Li2CaAg2Bi2 (R-3m)

Li2CaAg2Bi2 was modelled from Li2CaAg2As2 (R-3m; itself a constructed crystal) by replacing As by Bi.

VASP relaxed the cell in r2SCAN, with PBE PAW potentials (Li_sv, Ca_sv, Ag, Bi_d), a 520 eV cutoff, Gaussian smearing of 0.1 eV. A copy was also relaxed with PBEsol (VASP) and the machine-learned potential PET-OMAD-S.

Computing times, on virtual CPUs of a shared AMD EPYC server
Method | k-points | One run
r2SCAN (VASP) | 10×10×10 | not given
r2SCAN (GPAW) | 10×10×10 | 9.6 min on 8 CPUs
PBEsol (VASP) | 10×10×10 | not given
TASK (VASP) | 10×10×10 | not given
HSE06 (VASP) | 8×8×8 | not given
PET-OMAD-S | n/a | under 1 s on 1 CPU
One run is the wall time to compute the 7-atom cell from scratch, at fixed geometry with those k-points, plus any analysis of its bands, orbitals and charges, which differs between methods. HSE06 (VASP) takes its exact exchange from every second k-point along each axis.

The density of states is a broadened average over interpolated bands, and can be 20% or more from the value at the Fermi level itself.

The crystal is trigonal (R-3m). Its primitive cell in POSCAR format:
Li2CaAg2Bi2
1.0
0 0 4.7706
0 -4.1315 2.3853
8.2286 1.3772 -2.3853
Li Ca Bi Ag
2 1 2 2
Direct
0.1389 0.1389 0.4166
0.8611 0.8611 0.5834
0 0 0
0.2563 0.2563 0.7688
0.7437 0.7437 0.2312
0.4402 0.4402 0.3207
0.5598 0.5598 0.6793

Formation energy (eV/atom): r2SCAN gives −0.509, PBEsol gives −0.454, PET-OMAD-S gives −0.451
Volume per atom (Å³): r2SCAN gives 23.17, PBEsol gives 22.30, PET-OMAD-S gives 22.41
Bulk modulus (GPa): PET-OMAD-S gives 40
Density of states at E_F (states/eV per atom): r2SCAN gives 0.14, PBEsol gives 0.18

It has no band gap in r2SCAN. It has none in HSE06 either.

At 0 K, PET-OMAD-S finds no imaginary vibration in a supercell of 56 atoms.